Relaxed structures from a DFT study of these cases:
- a 2-atom Ta cluster on bare TiN(100)
- a single Ta adatom on bare TiN(100)
- a 3-atom Ta cluster on bare TiN(100)
- a 4-atom Ta cluster on bare TiN(100)
- a 5-atom Ta cluster on bare TiN(100)
- a 6-atom Ta cluster on bare TiN(100)

They can include metastable forms and reference structures, such as a clean host or a free molecule. Learned potentials proposed many of the starting structures, and made any amorphous part.

A slab (N52Ta4Ti52, net moment 2.5 μB), relaxed in r2SCAN+rVV10 with the first 52 atoms held:
108
Lattice="10.77 0 0 0 10.77 0 0 0 24.9" pbc="T T F"
N 0 0 2
Ti 2.071 0.414 2
N 4.142 0.828 2
Ti 6.214 1.243 2
N 8.285 1.657 2
Ti 10.356 2.071 2
N 1.657 2.485 2
Ti 3.728 2.9 2
N 5.799 3.314 2
Ti 7.87 3.728 2
N 9.942 4.142 2
Ti 1.243 4.556 2
N 3.314 4.971 2
Ti 5.385 5.385 2
N 7.456 5.799 2
Ti 9.527 6.214 2
N 0.828 6.628 2
Ti 2.9 7.042 2
N 4.971 7.456 2
Ti 7.042 7.87 2
N 9.113 8.285 2
Ti 0.414 8.699 2
N 2.485 9.113 2
Ti 4.556 9.527 2
N 6.628 9.942 2
Ti 8.699 10.356 2
Ti 0 0 4.112
N 2.071 0.414 4.112
Ti 4.142 0.828 4.112
N 6.214 1.243 4.112
Ti 8.285 1.657 4.112
N 10.356 2.071 4.112
Ti 1.657 2.485 4.112
N 3.728 2.9 4.112
Ti 5.799 3.314 4.112
N 7.87 3.728 4.112
Ti 9.942 4.142 4.112
N 1.243 4.556 4.112
Ti 3.314 4.971 4.112
N 5.385 5.385 4.112
Ti 7.456 5.799 4.112
N 9.527 6.214 4.112
Ti 0.828 6.628 4.112
N 2.9 7.042 4.112
Ti 4.971 7.456 4.112
N 7.042 7.87 4.112
Ti 9.113 8.285 4.112
N 0.414 8.699 4.112
Ti 2.485 9.113 4.112
N 4.556 9.527 4.112
Ti 6.628 9.942 4.112
N 8.699 10.356 4.112
N 0.004 0 6.232
Ti 2.076 0.426 6.213
Ti 10.352 2.076 6.22
N 5.799 3.314 6.192
Ti 1.246 4.551 6.22
Ti 9.523 6.202 6.213
N 0.824 6.628 6.232
Ti 2.901 7.033 6.209
N 4.967 7.459 6.239
Ti 7.042 7.863 6.214
N 9.117 8.283 6.23
Ti 0.414 8.699 6.203
N 2.481 9.114 6.23
Ti 4.557 9.535 6.213
N 6.631 9.939 6.239
Ti 8.698 10.365 6.209
N 4.137 0.829 6.259
Ti 6.214 1.234 6.272
N 8.29 1.656 6.26
N 1.657 2.487 6.262
Ti 3.739 2.904 6.313
Ti 7.86 3.723 6.313
N 9.941 4.14 6.262
N 3.308 4.972 6.26
Ti 5.384 5.394 6.272
N 7.462 5.799 6.259
Ti 5.799 3.314 8.246
Ti 0.808 6.647 8.229
Ti 9.142 8.3 8.224
Ti 2.456 9.098 8.224
Ti 0.02 10.751 8.229
Ti 4.078 0.741 8.33
N 6.222 1.206 8.297
Ti 8.38 1.598 8.332
Ti 1.603 2.467 8.273
Ti 9.996 4.161 8.273
Ti 3.219 5.03 8.332
N 5.377 5.421 8.297
Ti 7.52 5.886 8.33
Ti 4.934 7.536 8.257
Ti 6.665 9.862 8.256
N 2.06 0.402 8.387
N 10.371 2.062 8.4
N 3.725 2.902 8.429
N 7.874 3.725 8.429
N 1.228 4.566 8.4
N 9.538 6.226 8.387
N 2.871 7.063 8.365
N 7.062 7.884 8.381
N 0.414 8.699 8.376
N 4.537 9.514 8.381
N 8.728 10.335 8.365
Ta 6.197 1.288 10.3
Ta 5.402 5.34 10.3
Ta 4.312 3.018 10.445
Ta 7.287 3.609 10.445

A slab (N52Ta4Ti52, net moment 5.2 μB), relaxed in r2SCAN+rVV10 with the first 52 atoms held:
108
Lattice="10.77 0 0 0 10.77 0 0 0 24.9" pbc="T T F"
N 0 0 2
Ti 2.071 0.414 2
N 4.142 0.828 2
Ti 6.214 1.243 2
N 8.285 1.657 2
Ti 10.356 2.071 2
N 1.657 2.485 2
Ti 3.728 2.9 2
N 5.799 3.314 2
Ti 7.87 3.728 2
N 9.942 4.142 2
Ti 1.243 4.556 2
N 3.314 4.971 2
Ti 5.385 5.385 2
N 7.456 5.799 2
Ti 9.527 6.214 2
N 0.828 6.628 2
Ti 2.9 7.042 2
N 4.971 7.456 2
Ti 7.042 7.87 2
N 9.113 8.285 2
Ti 0.414 8.699 2
N 2.485 9.113 2
Ti 4.556 9.527 2
N 6.628 9.942 2
Ti 8.699 10.356 2
Ti 0 0 4.112
N 2.071 0.414 4.112
Ti 4.142 0.828 4.112
N 6.214 1.243 4.112
Ti 8.285 1.657 4.112
N 10.356 2.071 4.112
Ti 1.657 2.485 4.112
N 3.728 2.9 4.112
Ti 5.799 3.314 4.112
N 7.87 3.728 4.112
Ti 9.942 4.142 4.112
N 1.243 4.556 4.112
Ti 3.314 4.971 4.112
N 5.385 5.385 4.112
Ti 7.456 5.799 4.112
N 9.527 6.214 4.112
Ti 0.828 6.628 4.112
N 2.9 7.042 4.112
Ti 4.971 7.456 4.112
N 7.042 7.87 4.112
Ti 9.113 8.285 4.112
N 0.414 8.699 4.112
Ti 2.485 9.113 4.112
N 4.556 9.527 4.112
Ti 6.628 9.942 4.112
N 8.699 10.356 4.112
Ti 2.071 0.407 6.208
Ti 10.333 2.077 6.216
N 1.655 2.482 6.234
Ti 3.742 2.9 6.213
N 5.803 3.315 6.193
N 9.946 4.144 6.244
Ti 1.241 4.56 6.209
Ti 9.518 6.202 6.222
N 0.83 6.63 6.233
Ti 2.91 7.04 6.22
Ti 7.036 7.862 6.225
N 9.113 8.288 6.236
Ti 0.418 8.696 6.211
N 2.487 9.109 6.233
Ti 4.56 9.533 6.222
Ti 8.69 10.366 6.224
N 10.768 10.769 6.234
N 4.144 0.827 6.251
Ti 6.216 1.264 6.318
N 8.282 1.657 6.268
Ti 7.883 3.732 6.287
N 3.317 4.972 6.253
Ti 5.398 5.367 6.32
N 7.458 5.801 6.268
N 4.973 7.452 6.263
N 6.626 9.945 6.262
Ti 1.662 2.467 8.226
Ti 0.828 6.657 8.23
Ti 9.138 8.31 8.233
Ti 2.477 9.098 8.231
Ti 0.024 10.758 8.229
Ti 4.066 0.792 8.277
Ti 8.353 1.583 8.349
N 3.663 2.882 8.296
Ti 5.769 3.31 8.271
N 7.934 3.742 8.32
Ti 10.042 4.161 8.278
Ti 3.234 4.97 8.279
Ti 7.499 5.898 8.348
Ti 4.944 7.496 8.272
Ti 6.636 9.896 8.272
N 2.063 0.405 8.386
N 6.191 1.236 8.443
N 10.383 2.05 8.359
N 1.249 4.56 8.4
N 5.366 5.383 8.443
N 9.551 6.246 8.363
N 2.888 7.052 8.381
N 7.052 7.892 8.396
N 0.42 8.7 8.38
N 4.546 9.512 8.388
N 8.718 10.345 8.388
Ta 7.865 3.725 10.354
Ta 6.072 1.888 10.47
Ta 5.511 4.746 10.472
Ta 6.295 3.414 12.595

A slab (N52Ta4Ti52, net moment 5.2 μB), relaxed in r2SCAN+rVV10 with the first 52 atoms held:
108
Lattice="10.77 0 0 0 10.77 0 0 0 24.9" pbc="T T F"
N 0 0 2
Ti 2.071 0.414 2
N 4.142 0.828 2
Ti 6.214 1.243 2
N 8.285 1.657 2
Ti 10.356 2.071 2
N 1.657 2.485 2
Ti 3.728 2.9 2
N 5.799 3.314 2
Ti 7.87 3.728 2
N 9.942 4.142 2
Ti 1.243 4.556 2
N 3.314 4.971 2
Ti 5.385 5.385 2
N 7.456 5.799 2
Ti 9.527 6.214 2
N 0.828 6.628 2
Ti 2.9 7.042 2
N 4.971 7.456 2
Ti 7.042 7.87 2
N 9.113 8.285 2
Ti 0.414 8.699 2
N 2.485 9.113 2
Ti 4.556 9.527 2
N 6.628 9.942 2
Ti 8.699 10.356 2
Ti 0 0 4.112
N 2.071 0.414 4.112
Ti 4.142 0.828 4.112
N 6.214 1.243 4.112
Ti 8.285 1.657 4.112
N 10.356 2.071 4.112
Ti 1.657 2.485 4.112
N 3.728 2.9 4.112
Ti 5.799 3.314 4.112
N 7.87 3.728 4.112
Ti 9.942 4.142 4.112
N 1.243 4.556 4.112
Ti 3.314 4.971 4.112
N 5.385 5.385 4.112
Ti 7.456 5.799 4.112
N 9.527 6.214 4.112
Ti 0.828 6.628 4.112
N 2.9 7.042 4.112
Ti 4.971 7.456 4.112
N 7.042 7.87 4.112
Ti 9.113 8.285 4.112
N 0.414 8.699 4.112
Ti 2.485 9.113 4.112
N 4.556 9.527 4.112
Ti 6.628 9.942 4.112
N 8.699 10.356 4.112
N 0.002 0.003 6.233
Ti 2.081 0.413 6.22
Ti 6.207 1.234 6.225
N 8.284 1.661 6.236
Ti 10.36 2.068 6.211
N 1.659 2.482 6.233
Ti 3.732 2.905 6.222
Ti 7.861 3.738 6.224
N 9.94 4.141 6.233
Ti 1.243 4.55 6.207
Ti 9.505 6.219 6.216
N 0.827 6.625 6.234
Ti 2.913 7.042 6.212
N 4.974 7.457 6.193
N 9.118 8.286 6.243
Ti 0.413 8.703 6.209
Ti 8.69 10.345 6.222
N 4.144 0.824 6.263
N 5.797 3.317 6.263
N 3.316 4.969 6.251
Ti 5.388 5.406 6.319
N 7.454 5.799 6.268
Ti 7.055 7.874 6.287
N 2.489 9.114 6.252
Ti 4.57 9.509 6.32
N 6.629 9.943 6.268
Ti 0 0.029 8.23
Ti 8.31 1.683 8.233
Ti 1.649 2.472 8.231
Ti 9.966 4.13 8.229
Ti 0.834 6.61 8.226
Ti 4.115 0.867 8.272
Ti 5.805 3.268 8.272
Ti 3.239 4.935 8.277
Ti 7.526 5.726 8.348
N 2.835 7.025 8.295
Ti 4.937 7.452 8.273
N 7.108 7.885 8.318
Ti 9.214 8.304 8.277
Ti 2.406 9.113 8.278
Ti 6.672 10.041 8.348
N 2.06 0.425 8.38
N 6.224 1.264 8.396
N 10.362 2.072 8.38
N 3.718 2.884 8.388
N 7.89 3.718 8.387
N 1.235 4.548 8.387
N 5.362 5.379 8.444
N 9.554 6.192 8.359
N 0.421 8.702 8.4
N 4.538 9.525 8.444
N 8.723 10.389 8.364
Ta 7.041 7.868 10.354
Ta 5.25 6.03 10.471
Ta 4.688 8.89 10.473
Ta 5.472 7.557 12.596

A slab (N52Ta4Ti52, net moment 0.7 μB), relaxed in RPBE with the first 52 atoms held:
108
Lattice="10.77 0 0 0 10.77 0 0 0 24.9" pbc="T T F"
N 0 0 2
Ti 2.071 0.414 2
N 4.142 0.828 2
Ti 6.214 1.243 2
N 8.285 1.657 2
Ti 10.356 2.071 2
N 1.657 2.485 2
Ti 3.728 2.9 2
N 5.799 3.314 2
Ti 7.87 3.728 2
N 9.942 4.142 2
Ti 1.243 4.556 2
N 3.314 4.971 2
Ti 5.385 5.385 2
N 7.456 5.799 2
Ti 9.527 6.214 2
N 0.828 6.628 2
Ti 2.9 7.042 2
N 4.971 7.456 2
Ti 7.042 7.87 2
N 9.113 8.285 2
Ti 0.414 8.699 2
N 2.485 9.113 2
Ti 4.556 9.527 2
N 6.628 9.942 2
Ti 8.699 10.356 2
Ti 0 0 4.112
N 2.071 0.414 4.112
Ti 4.142 0.828 4.112
N 6.214 1.243 4.112
Ti 8.285 1.657 4.112
N 10.356 2.071 4.112
Ti 1.657 2.485 4.112
N 3.728 2.9 4.112
Ti 5.799 3.314 4.112
N 7.87 3.728 4.112
Ti 9.942 4.142 4.112
N 1.243 4.556 4.112
Ti 3.314 4.971 4.112
N 5.385 5.385 4.112
Ti 7.456 5.799 4.112
N 9.527 6.214 4.112
Ti 0.828 6.628 4.112
N 2.9 7.042 4.112
Ti 4.971 7.456 4.112
N 7.042 7.87 4.112
Ti 9.113 8.285 4.112
N 0.414 8.699 4.112
Ti 2.485 9.113 4.112
N 4.556 9.527 4.112
Ti 6.628 9.942 4.112
N 8.699 10.356 4.112
N 5.799 3.314 6.246
Ti 0.414 8.699 6.242
N 0.005 0 6.267
Ti 2.075 0.424 6.258
N 4.137 0.831 6.301
Ti 6.215 1.235 6.324
N 8.29 1.657 6.302
Ti 10.353 2.075 6.266
N 1.657 2.487 6.298
N 9.941 4.14 6.298
Ti 1.246 4.553 6.266
N 3.309 4.971 6.302
Ti 5.384 5.393 6.324
N 7.462 5.797 6.301
Ti 9.523 6.204 6.258
N 0.823 6.628 6.267
Ti 2.898 7.033 6.251
N 4.967 7.459 6.271
Ti 7.045 7.864 6.26
N 9.118 8.283 6.264
N 2.481 9.114 6.264
Ti 4.553 9.534 6.26
N 6.631 9.939 6.271
Ti 8.701 10.364 6.252
Ti 3.737 2.904 6.368
Ti 7.862 3.723 6.368
Ti 1.602 2.467 8.334
Ti 5.799 3.314 8.323
Ti 9.997 4.16 8.333
Ti 0.81 6.647 8.293
Ti 4.934 7.54 8.304
Ti 9.141 8.299 8.288
Ti 2.458 9.099 8.288
Ti 6.665 9.857 8.304
Ti 0.019 10.751 8.293
Ti 4.074 0.741 8.396
N 6.222 1.204 8.395
Ti 8.382 1.596 8.396
Ti 3.216 5.032 8.396
N 5.376 5.424 8.395
Ti 7.525 5.887 8.396
N 2.057 0.401 8.478
N 10.371 2.062 8.493
N 3.723 2.902 8.542
N 7.876 3.726 8.542
N 1.227 4.566 8.493
N 9.541 6.226 8.478
N 2.874 7.065 8.46
N 7.058 7.88 8.476
N 0.414 8.699 8.461
N 4.54 9.518 8.476
N 8.724 10.333 8.46
Ta 6.199 1.276 10.417
Ta 5.399 5.351 10.417
Ta 4.309 3.02 10.583
Ta 7.289 3.608 10.583

A slab (N52Ta4Ti52), relaxed in PBEsol with the first 52 atoms held:
108
Lattice="10.77 0 0 0 10.77 0 0 0 24.9" pbc="T T F"
N 0 0 2
Ti 2.071 0.414 2
N 4.142 0.828 2
Ti 6.214 1.243 2
N 8.285 1.657 2
Ti 10.356 2.071 2
N 1.657 2.485 2
Ti 3.728 2.9 2
N 5.799 3.314 2
Ti 7.87 3.728 2
N 9.942 4.142 2
Ti 1.243 4.556 2
N 3.314 4.971 2
Ti 5.385 5.385 2
N 7.456 5.799 2
Ti 9.527 6.214 2
N 0.828 6.628 2
Ti 2.9 7.042 2
N 4.971 7.456 2
Ti 7.042 7.87 2
N 9.113 8.285 2
Ti 0.414 8.699 2
N 2.485 9.113 2
Ti 4.556 9.527 2
N 6.628 9.942 2
Ti 8.699 10.356 2
Ti 0 0 4.112
N 2.071 0.414 4.112
Ti 4.142 0.828 4.112
N 6.214 1.243 4.112
Ti 8.285 1.657 4.112
N 10.356 2.071 4.112
Ti 1.657 2.485 4.112
N 3.728 2.9 4.112
Ti 5.799 3.314 4.112
N 7.87 3.728 4.112
Ti 9.942 4.142 4.112
N 1.243 4.556 4.112
Ti 3.314 4.971 4.112
N 5.385 5.385 4.112
Ti 7.456 5.799 4.112
N 9.527 6.214 4.112
Ti 0.828 6.628 4.112
N 2.9 7.042 4.112
Ti 4.971 7.456 4.112
N 7.042 7.87 4.112
Ti 9.113 8.285 4.112
N 0.414 8.699 4.112
Ti 2.485 9.113 4.112
N 4.556 9.527 4.112
Ti 6.628 9.942 4.112
N 8.699 10.356 4.112
N 0.005 -0.001 6.212
Ti 2.076 0.425 6.195
N 4.136 0.827 6.238
Ti 6.215 1.233 6.245
N 8.292 1.655 6.238
Ti 10.352 2.075 6.2
N 1.655 2.487 6.237
N 5.799 3.314 6.175
N 9.944 4.141 6.237
Ti 1.246 4.553 6.2
N 3.307 4.973 6.238
Ti 5.384 5.395 6.245
N 7.463 5.8 6.238
Ti 9.522 6.203 6.195
N 0.824 6.628 6.212
Ti 2.9 7.033 6.191
N 4.967 7.462 6.215
Ti 7.043 7.863 6.197
N 9.117 8.283 6.21
Ti 0.414 8.699 6.184
N 2.481 9.114 6.21
Ti 4.555 9.535 6.197
N 6.631 9.936 6.215
Ti 8.698 10.365 6.191
Ti 3.736 2.904 6.289
Ti 7.863 3.724 6.289
Ti 1.602 2.467 8.229
Ti 5.799 3.314 8.196
Ti 9.997 4.161 8.228
Ti 0.81 6.646 8.193
Ti 4.934 7.54 8.203
Ti 9.14 8.299 8.19
Ti 2.458 9.099 8.19
Ti 6.665 9.858 8.203
Ti 0.019 10.752 8.193
Ti 4.074 0.739 8.279
N 6.222 1.206 8.273
Ti 8.383 1.596 8.279
Ti 3.215 5.032 8.279
N 5.376 5.422 8.273
Ti 7.524 5.889 8.28
N 2.874 7.063 8.347
N 0.414 8.699 8.343
N 8.725 10.334 8.347
N 2.057 0.402 8.361
N 10.371 2.063 8.371
N 3.729 2.903 8.41
N 7.87 3.725 8.41
N 1.228 4.565 8.371
N 9.541 6.226 8.361
N 7.059 7.88 8.361
N 4.54 9.518 8.362
Ta 6.196 1.297 10.252
Ta 5.403 5.331 10.252
Ta 4.322 3.021 10.401
Ta 7.277 3.606 10.401

A slab (N52Ta4Ti52, net moment 3.8 μB), relaxed in RPBE with the first 52 atoms held:
108
Lattice="10.77 0 0 0 10.77 0 0 0 24.9" pbc="T T F"
N 0 0 2
Ti 2.071 0.414 2
N 4.142 0.828 2
Ti 6.214 1.243 2
N 8.285 1.657 2
Ti 10.356 2.071 2
N 1.657 2.485 2
Ti 3.728 2.9 2
N 5.799 3.314 2
Ti 7.87 3.728 2
N 9.942 4.142 2
Ti 1.243 4.556 2
N 3.314 4.971 2
Ti 5.385 5.385 2
N 7.456 5.799 2
Ti 9.527 6.214 2
N 0.828 6.628 2
Ti 2.9 7.042 2
N 4.971 7.456 2
Ti 7.042 7.87 2
N 9.113 8.285 2
Ti 0.414 8.699 2
N 2.485 9.113 2
Ti 4.556 9.527 2
N 6.628 9.942 2
Ti 8.699 10.356 2
Ti 0 0 4.112
N 2.071 0.414 4.112
Ti 4.142 0.828 4.112
N 6.214 1.243 4.112
Ti 8.285 1.657 4.112
N 10.356 2.071 4.112
Ti 1.657 2.485 4.112
N 3.728 2.9 4.112
Ti 5.799 3.314 4.112
N 7.87 3.728 4.112
Ti 9.942 4.142 4.112
N 1.243 4.556 4.112
Ti 3.314 4.971 4.112
N 5.385 5.385 4.112
Ti 7.456 5.799 4.112
N 9.527 6.214 4.112
Ti 0.828 6.628 4.112
N 2.9 7.042 4.112
Ti 4.971 7.456 4.112
N 7.042 7.87 4.112
Ti 9.113 8.285 4.112
N 0.414 8.699 4.112
Ti 2.485 9.113 4.112
N 4.556 9.527 4.112
Ti 6.628 9.942 4.112
N 8.699 10.356 4.112
Ti 2.07 0.406 6.25
N 5.803 3.315 6.246
N 4.144 0.826 6.288
N 8.281 1.657 6.314
Ti 10.335 2.072 6.262
N 1.656 2.482 6.268
Ti 3.741 2.9 6.251
Ti 7.881 3.732 6.343
N 9.946 4.144 6.281
Ti 1.241 4.561 6.253
N 3.317 4.973 6.289
N 7.457 5.8 6.313
Ti 9.518 6.208 6.269
N 0.83 6.631 6.268
Ti 2.909 7.043 6.264
N 4.974 7.451 6.305
Ti 7.036 7.864 6.271
N 9.112 8.288 6.273
Ti 0.418 8.697 6.254
N 2.488 9.11 6.27
Ti 4.561 9.53 6.268
N 6.626 9.946 6.304
Ti 8.691 10.365 6.27
N 10.768 10.768 6.27
Ti 6.217 1.262 6.378
Ti 5.398 5.369 6.379
Ti 4.068 0.796 8.331
Ti 1.658 2.468 8.286
Ti 10.046 4.162 8.326
Ti 3.239 4.969 8.332
Ti 0.83 6.655 8.294
Ti 4.946 7.496 8.343
Ti 9.138 8.308 8.299
Ti 2.478 9.1 8.296
Ti 6.634 9.898 8.342
Ti 0.022 10.758 8.295
Ti 8.356 1.584 8.417
N 3.667 2.883 8.377
Ti 5.762 3.308 8.355
N 7.935 3.742 8.42
Ti 7.503 5.898 8.417
N 2.063 0.407 8.474
N 10.384 2.053 8.453
N 1.253 4.559 8.486
N 9.554 6.243 8.457
N 2.888 7.052 8.471
N 7.052 7.892 8.491
N 0.421 8.699 8.467
N 4.544 9.514 8.48
N 8.718 10.345 8.48
N 6.185 1.236 8.569
N 5.361 5.382 8.569
Ta 7.88 3.727 10.481
Ta 6.091 1.893 10.621
Ta 5.529 4.746 10.622
Ta 6.365 3.428 12.797

A slab (N52Ta4Ti52, net moment 3.2 μB), relaxed in PBEsol with the first 52 atoms held:
108
Lattice="10.77 0 0 0 10.77 0 0 0 24.9" pbc="T T F"
N 0 0 2
Ti 2.071 0.414 2
N 4.142 0.828 2
Ti 6.214 1.243 2
N 8.285 1.657 2
Ti 10.356 2.071 2
N 1.657 2.485 2
Ti 3.728 2.9 2
N 5.799 3.314 2
Ti 7.87 3.728 2
N 9.942 4.142 2
Ti 1.243 4.556 2
N 3.314 4.971 2
Ti 5.385 5.385 2
N 7.456 5.799 2
Ti 9.527 6.214 2
N 0.828 6.628 2
Ti 2.9 7.042 2
N 4.971 7.456 2
Ti 7.042 7.87 2
N 9.113 8.285 2
Ti 0.414 8.699 2
N 2.485 9.113 2
Ti 4.556 9.527 2
N 6.628 9.942 2
Ti 8.699 10.356 2
Ti 0 0 4.112
N 2.071 0.414 4.112
Ti 4.142 0.828 4.112
N 6.214 1.243 4.112
Ti 8.285 1.657 4.112
N 10.356 2.071 4.112
Ti 1.657 2.485 4.112
N 3.728 2.9 4.112
Ti 5.799 3.314 4.112
N 7.87 3.728 4.112
Ti 9.942 4.142 4.112
N 1.243 4.556 4.112
Ti 3.314 4.971 4.112
N 5.385 5.385 4.112
Ti 7.456 5.799 4.112
N 9.527 6.214 4.112
Ti 0.828 6.628 4.112
N 2.9 7.042 4.112
Ti 4.971 7.456 4.112
N 7.042 7.87 4.112
Ti 9.113 8.285 4.112
N 0.414 8.699 4.112
Ti 2.485 9.113 4.112
N 4.556 9.527 4.112
Ti 6.628 9.942 4.112
N 8.699 10.356 4.112
Ti 2.068 0.407 6.187
N 4.141 0.826 6.227
N 8.284 1.655 6.248
Ti 10.335 2.073 6.199
N 1.657 2.482 6.213
Ti 3.743 2.9 6.193
N 5.802 3.315 6.175
N 9.948 4.144 6.221
Ti 1.24 4.56 6.19
N 3.315 4.972 6.228
N 7.459 5.803 6.247
Ti 9.52 6.206 6.203
N 0.831 6.631 6.212
Ti 2.909 7.043 6.201
N 4.973 7.453 6.243
Ti 7.035 7.864 6.203
N 9.113 8.288 6.216
Ti 0.418 8.696 6.191
N 2.487 9.11 6.213
Ti 4.56 9.53 6.202
N 6.626 9.944 6.241
Ti 8.691 10.364 6.203
N 10.768 10.768 6.214
Ti 6.216 1.263 6.291
Ti 7.882 3.731 6.255
Ti 5.397 5.368 6.292
Ti 4.066 0.797 8.222
Ti 1.659 2.469 8.189
Ti 5.764 3.309 8.227
Ti 10.045 4.162 8.216
Ti 3.236 4.966 8.224
Ti 0.828 6.655 8.193
Ti 4.944 7.496 8.235
Ti 9.138 8.309 8.196
Ti 2.478 9.098 8.194
Ti 6.634 9.896 8.234
Ti 0.022 10.758 8.194
Ti 8.359 1.58 8.294
N 10.382 2.052 8.342
N 3.662 2.882 8.281
N 7.935 3.742 8.298
Ti 7.505 5.904 8.293
N 9.552 6.242 8.344
N 0.42 8.699 8.347
N 2.063 0.406 8.352
N 6.186 1.237 8.429
N 1.251 4.56 8.363
N 5.363 5.381 8.428
N 2.888 7.052 8.354
N 7.052 7.892 8.367
N 4.544 9.513 8.36
N 8.718 10.344 8.359
Ta 7.837 3.718 10.312
Ta 6.077 1.89 10.428
Ta 5.517 4.748 10.43
Ta 6.318 3.42 12.563

A slab (N52Ta5Ti52, net moment 2.7 μB), relaxed in r2SCAN+rVV10 with the first 52 atoms held:
109
Lattice="10.77 0 0 0 10.77 0 0 0 24.9" pbc="T T F"
N 0 0 2
Ti 2.071 0.414 2
N 4.142 0.828 2
Ti 6.214 1.243 2
N 8.285 1.657 2
Ti 10.356 2.071 2
N 1.657 2.485 2
Ti 3.728 2.9 2
N 5.799 3.314 2
Ti 7.87 3.728 2
N 9.942 4.142 2
Ti 1.243 4.556 2
N 3.314 4.971 2
Ti 5.385 5.385 2
N 7.456 5.799 2
Ti 9.527 6.214 2
N 0.828 6.628 2
Ti 2.9 7.042 2
N 4.971 7.456 2
Ti 7.042 7.87 2
N 9.113 8.285 2
Ti 0.414 8.699 2
N 2.485 9.113 2
Ti 4.556 9.527 2
N 6.628 9.942 2
Ti 8.699 10.356 2
Ti 0 0 4.112
N 2.071 0.414 4.112
Ti 4.142 0.828 4.112
N 6.214 1.243 4.112
Ti 8.285 1.657 4.112
N 10.356 2.071 4.112
Ti 1.657 2.485 4.112
N 3.728 2.9 4.112
Ti 5.799 3.314 4.112
N 7.87 3.728 4.112
Ti 9.942 4.142 4.112
N 1.243 4.556 4.112
Ti 3.314 4.971 4.112
N 5.385 5.385 4.112
Ti 7.456 5.799 4.112
N 9.527 6.214 4.112
Ti 0.828 6.628 4.112
N 2.9 7.042 4.112
Ti 4.971 7.456 4.112
N 7.042 7.87 4.112
Ti 9.113 8.285 4.112
N 0.414 8.699 4.112
Ti 2.485 9.113 4.112
N 4.556 9.527 4.112
Ti 6.628 9.942 4.112
N 8.699 10.356 4.112
N 4.143 0.831 6.2
N 1.657 2.494 6.247
Ti 7.875 3.715 6.21
Ti 1.246 4.548 6.201
Ti 5.391 5.381 6.211
N 7.458 5.801 6.23
Ti 9.525 6.197 6.201
N 0.828 6.624 6.229
Ti 2.906 7.055 6.219
Ti 7.027 7.879 6.207
N 9.108 8.277 6.228
Ti 0.422 8.706 6.203
Ti 8.688 10.372 6.206
N 10.761 10.765 6.235
Ti 2.058 0.415 6.274
Ti 6.232 1.248 6.278
N 8.293 1.657 6.255
Ti 10.36 2.067 6.33
Ti 3.731 2.888 6.313
N 5.803 3.32 6.263
N 9.946 4.14 6.255
N 3.319 4.976 6.253
N 4.969 7.461 6.256
N 2.484 9.11 6.257
Ti 4.542 9.549 6.317
N 6.622 9.938 6.263
Ti 7.467 5.823 8.226
Ti 0.818 6.616 8.224
Ti 9.113 8.235 8.217
N 2.047 0.409 8.275
Ti 4.149 0.835 8.268
N 6.246 1.253 8.313
Ti 8.304 1.684 8.345
Ti 5.85 3.416 8.339
N 7.877 3.767 8.344
Ti 9.934 4.218 8.298
N 1.254 4.606 8.34
Ti 3.304 5.052 8.258
Ti 4.992 7.407 8.261
Ti 2.432 9.01 8.33
Ti 6.699 9.864 8.338
N 8.69 10.292 8.33
Ti 10.685 10.655 8.314
N 10.366 2.063 8.354
Ti 1.649 2.595 8.355
N 3.734 2.927 8.439
N 5.398 5.409 8.394
N 9.528 6.212 8.389
N 2.895 7.034 8.404
N 7.049 7.856 8.385
N 0.39 8.66 8.362
N 4.539 9.526 8.44
Ta 2.006 0.503 10.281
Ta 6.172 1.24 10.321
Ta 10.489 1.882 10.313
Ta 3.842 2.383 10.456
Ta 4.44 10.139 10.456
